Relaxed structures from a DFT study of gaseous COI2; name: diiodooxocarbon

They can include metastable forms and fragments. An ion may have rearranged or come apart. Learned potentials proposed many of the starting structures.

The neutral form of COI2 (1 C, 2 I and 1 O atoms, singlet), relaxed in ωB97X-D3(BJ):
4
pbc="F F F"
C -0.06 -0.011 -0.286
O -0.303 -0.056 -1.43
I 1.439 1.243 0.544
I -1.076 -1.176 1.171

The cation of COI2 (1 C, 2 I and 1 O atoms, charge +1, doublet), relaxed in ωB97X-D3(BJ):
4
pbc="F F F"
C -0.097 -0.012 -0.433
O -0.35 -0.043 -1.555
I 1.318 1.094 0.718
I -0.871 -1.039 1.27

The anion of COI2 (1 C, 2 I and 1 O atoms, charge -1, doublet), relaxed in ωB97X-D3(BJ):
4
pbc="F F F"
C -0.097 0.009 -0.344
O -0.384 0.01 -1.453
I 1.875 1.543 0.478
I -1.394 -1.562 1.319
